Relaxed structures from a DFT study of the reaction SiH4(g) + Cl* → H* + SiH3Cl(g) (exchange with a surface group; the two bonds swap partners) at a surface Sn atom next to Ge on Cl-covered Ge(001)-2×1

They can include metastable forms and reference structures, such as a clean host or a free molecule. Learned potentials proposed many of the starting structures, and made any amorphous part.

A slab (Cl16Ge111H36SiSn), relaxed in r2SCAN+rVV10 with the first 64 atoms held:
165
Lattice="16.001 0 0 0 16.001 0 0 0 27.5" pbc="T T F"
H 2 0.829 6
H 6 0.829 6
H 10.001 0.829 6
H 14.001 0.829 6
H 2 3.171 6
H 6 3.171 6
H 10.001 3.171 6
H 14.001 3.171 6
H 2 4.829 6
H 6 4.829 6
H 10.001 4.829 6
H 14.001 4.829 6
H 2 7.171 6
H 6 7.171 6
H 10.001 7.171 6
H 14.001 7.171 6
H 2 8.83 6
H 6 8.83 6
H 10.001 8.83 6
H 14.001 8.83 6
H 2 11.172 6
H 6 11.172 6
H 10.001 11.172 6
H 14.001 11.172 6
H 2 12.83 6
H 6 12.83 6
H 10.001 12.83 6
H 14.001 12.83 6
H 2 15.172 6
H 6 15.172 6
H 10.001 15.172 6
H 14.001 15.172 6
Ge 2 2 7
Ge 6 2 7
Ge 10.001 2 7
Ge 14.001 2 7
Ge 2 6 7
Ge 6 6 7
Ge 10.001 6 7
Ge 14.001 6 7
Ge 2 10.001 7
Ge 6 10.001 7
Ge 10.001 10.001 7
Ge 14.001 10.001 7
Ge 2 14.001 7
Ge 6 14.001 7
Ge 10.001 14.001 7
Ge 14.001 14.001 7
Ge 0 2 8.414
Ge 4 2 8.414
Ge 8.001 2 8.414
Ge 12.001 2 8.414
Ge 0 6 8.414
Ge 4 6 8.414
Ge 8.001 6 8.414
Ge 12.001 6 8.414
Ge 0 10.001 8.414
Ge 4 10.001 8.414
Ge 8.001 10.001 8.414
Ge 12.001 10.001 8.414
Ge 0 14.001 8.414
Ge 4 14.001 8.414
Ge 8.001 14.001 8.414
Ge 12.001 14.001 8.414
Ge 4.026 0 9.821
Ge 7.971 0.001 9.82
Ge 12.033 0 9.819
Ge 15.976 0 9.821
Ge 4.024 3.998 9.82
Ge 7.976 4 9.822
Ge 12.029 4 9.822
Ge 15.975 4 9.821
Ge 4.029 8.001 9.827
Ge 7.972 8.002 9.824
Ge 12.024 8.001 9.829
Ge 15.972 8.001 9.824
Ge 4.025 12.001 9.822
Ge 7.978 11.999 9.825
Ge 12.026 11.999 9.826
Ge 15.974 12.001 9.822
Ge 10.003 0.003 11.147
Ge 2.001 0 11.161
Ge 1.999 4.002 11.161
Ge 10.003 4.006 11.162
Ge 1.998 8.001 11.163
Ge 9.994 8.005 11.17
Ge 1.998 12 11.161
Ge 10.002 11.988 11.174
Ge 5.998 -0.001 11.306
Ge 14.005 0 11.305
Ge 5.997 3.994 11.299
Ge 14.005 3.999 11.305
Ge 6.004 8.002 11.317
Ge 14 8.002 11.313
Ge 6 12.005 11.303
Ge 14.002 12 11.308
Ge 2.001 2.001 12.536
Ge 10.004 1.998 12.527
Ge 1.994 6.001 12.541
Ge 9.99 6.005 12.544
Ge 1.995 10.001 12.54
Ge 2 14.001 12.537
Ge 10.001 14.008 12.522
Ge 9.991 9.991 12.571
Ge 5.997 1.998 12.761
Ge 14.005 1.999 12.761
Ge 5.994 5.987 12.755
Ge 14.004 5.996 12.762
Ge 5.998 10.014 12.765
Ge 14.001 10.004 12.771
Ge 5.999 14.003 12.764
Ge 14.006 14.002 12.76
Ge 0.091 2 14.079
Ge 3.911 2.001 14.08
Ge 8.091 1.978 14.065
Ge 11.916 1.998 14.071
Ge 8.07 5.944 14.072
Ge 0.085 6 14.09
Ge 3.912 5.995 14.075
Ge 11.914 5.998 14.067
Ge 0.086 10 14.091
Ge 3.911 10.007 14.076
Ge 11.918 9.998 14.099
Ge 8.068 10.063 14.106
Ge 0.09 14 14.081
Ge 3.911 14.001 14.081
Ge 8.094 14.026 14.066
Ge 11.911 14.008 14.059
Ge 0.74 0 15.335
Ge 3.261 0.001 15.335
Ge 8.748 0.003 15.33
Ge 11.268 0.001 15.329
Ge 0.738 3.998 15.34
Ge 3.261 4 15.338
Ge 8.741 3.959 15.313
Ge 11.26 3.997 15.321
Ge 0.756 8 15.339
Ge 3.27 8.001 15.32
Ge 0.74 12.002 15.341
Ge 3.261 12.002 15.338
Ge 11.274 12.02 15.332
Ge 8.747 12.055 15.335
Ge 11.42 7.985 15.409
Sn 8.713 7.988 15.575
Cl 12.595 7.919 17.215
Cl 8.003 0.006 17.347
Cl 12.01 0.015 17.347
Cl 8.014 3.984 17.338
Cl 11.977 4.012 17.35
Cl 7.962 12.066 17.34
Cl 12.087 12.117 17.322
Cl 0.002 0 17.355
Cl 4 0.001 17.355
Cl 4.005 4.005 17.355
Cl 15.996 3.995 17.358
Cl 0.155 8.004 17.403
Cl 3.962 8.007 17.353
Cl 0.012 12.004 17.364
Cl 3.999 12 17.358
Cl 7.607 7.842 17.622
H 10.112 9.696 17.836
Si 10.167 9.493 19.309
H 10.25 8.043 19.597
H 11.369 10.179 19.835
H 8.944 10.066 19.914

A slab (Cl15Ge111H33Sn), relaxed in r2SCAN+rVV10 with the first 64 atoms held:
160
Lattice="16.001 0 0 0 16.001 0 0 0 27.5" pbc="T T F"
H 2 0.829 6
H 6 0.829 6
H 10.001 0.829 6
H 14.001 0.829 6
H 2 3.171 6
H 6 3.171 6
H 10.001 3.171 6
H 14.001 3.171 6
H 2 4.829 6
H 6 4.829 6
H 10.001 4.829 6
H 14.001 4.829 6
H 2 7.171 6
H 6 7.171 6
H 10.001 7.171 6
H 14.001 7.171 6
H 2 8.83 6
H 6 8.83 6
H 10.001 8.83 6
H 14.001 8.83 6
H 2 11.172 6
H 6 11.172 6
H 10.001 11.172 6
H 14.001 11.172 6
H 2 12.83 6
H 6 12.83 6
H 10.001 12.83 6
H 14.001 12.83 6
H 2 15.172 6
H 6 15.172 6
H 10.001 15.172 6
H 14.001 15.172 6
Ge 2 2 7
Ge 6 2 7
Ge 10.001 2 7
Ge 14.001 2 7
Ge 2 6 7
Ge 6 6 7
Ge 10.001 6 7
Ge 14.001 6 7
Ge 2 10.001 7
Ge 6 10.001 7
Ge 10.001 10.001 7
Ge 14.001 10.001 7
Ge 2 14.001 7
Ge 6 14.001 7
Ge 10.001 14.001 7
Ge 14.001 14.001 7
Ge 0 2 8.414
Ge 4 2 8.414
Ge 8.001 2 8.414
Ge 12.001 2 8.414
Ge 0 6 8.414
Ge 4 6 8.414
Ge 8.001 6 8.414
Ge 12.001 6 8.414
Ge 0 10.001 8.414
Ge 4 10.001 8.414
Ge 8.001 10.001 8.414
Ge 12.001 10.001 8.414
Ge 0 14.001 8.414
Ge 4 14.001 8.414
Ge 8.001 14.001 8.414
Ge 12.001 14.001 8.414
Ge 4.026 0 9.821
Ge 7.973 0 9.822
Ge 12.029 0 9.821
Ge 15.975 0 9.822
Ge 4.027 3.999 9.821
Ge 7.979 4 9.824
Ge 12.025 4.001 9.826
Ge 15.973 4 9.822
Ge 4.029 8 9.824
Ge 7.972 8.001 9.822
Ge 12.026 8 9.825
Ge 15.972 8.001 9.822
Ge 4.027 12.001 9.821
Ge 7.978 12.001 9.824
Ge 12.027 12 9.826
Ge 15.973 12.002 9.821
Ge 2 0 11.16
Ge 10.002 0 11.157
Ge 1.999 4 11.159
Ge 10.001 4.01 11.172
Ge 1.998 7.999 11.157
Ge 9.997 8 11.162
Ge 1.998 12.002 11.157
Ge 10.002 11.992 11.171
Ge 5.998 0 11.306
Ge 14.003 0 11.307
Ge 6.002 3.996 11.302
Ge 14.002 4.001 11.309
Ge 6.002 8 11.312
Ge 14.001 8.001 11.31
Ge 6.001 12.005 11.302
Ge 14.002 12.001 11.309
Ge 2.001 2 12.535
Ge 10.001 1.999 12.535
Ge 1.996 6 12.534
Ge 1.993 10.001 12.531
Ge 9.995 9.989 12.55
Ge 2.001 14 12.535
Ge 10.002 14.002 12.535
Ge 9.993 6.013 12.552
Ge 6 1.998 12.762
Ge 14.003 1.999 12.762
Ge 6.003 5.99 12.757
Ge 14.003 6 12.767
Ge 6.003 10.011 12.757
Ge 14.003 10.001 12.767
Ge 5.999 14.003 12.763
Ge 14.003 14.002 12.763
Ge 0.09 1.999 14.077
Ge 3.912 2 14.078
Ge 8.088 1.979 14.077
Ge 11.915 1.998 14.075
Ge 0.091 6.003 14.086
Ge 3.915 5.993 14.064
Ge 8.076 5.975 14.085
Ge 11.916 6.01 14.08
Ge 0.09 9.997 14.086
Ge 3.912 10.008 14.06
Ge 8.078 10.028 14.08
Ge 11.914 9.989 14.08
Ge 0.09 14 14.078
Ge 3.911 14.001 14.078
Ge 8.088 14.021 14.076
Ge 11.915 14.002 14.077
Ge 0.74 0 15.333
Ge 3.26 0.001 15.333
Ge 8.748 -0.001 15.338
Ge 11.268 0 15.334
Ge 0.739 3.998 15.335
Ge 3.26 4.002 15.332
Ge 8.741 3.976 15.307
Ge 11.262 4.001 15.321
Ge 0.764 8 15.342
Ge 3.285 8.002 15.308
Ge 0.74 12.001 15.334
Ge 3.261 11.998 15.33
Ge 8.739 12.023 15.306
Ge 11.261 11.998 15.322
Ge 11.352 8 15.396
Sn 8.678 8.004 15.623
H 8.081 8.028 17.219
Cl 8.012 4.056 17.337
Cl 4.077 8.003 17.314
Cl 12.382 8 17.293
Cl 8.013 11.938 17.337
Cl 4.003 11.985 17.35
Cl 0.002 0 17.353
Cl 12.01 0.002 17.353
Cl 0.001 3.996 17.355
Cl 4.001 4.009 17.352
Cl 11.975 4.008 17.353
Cl 0.116 8 17.392
Cl -0.001 12.003 17.354
Cl 11.973 11.989 17.353
Cl 4 15.999 17.353
Cl 8.006 15.998 17.357
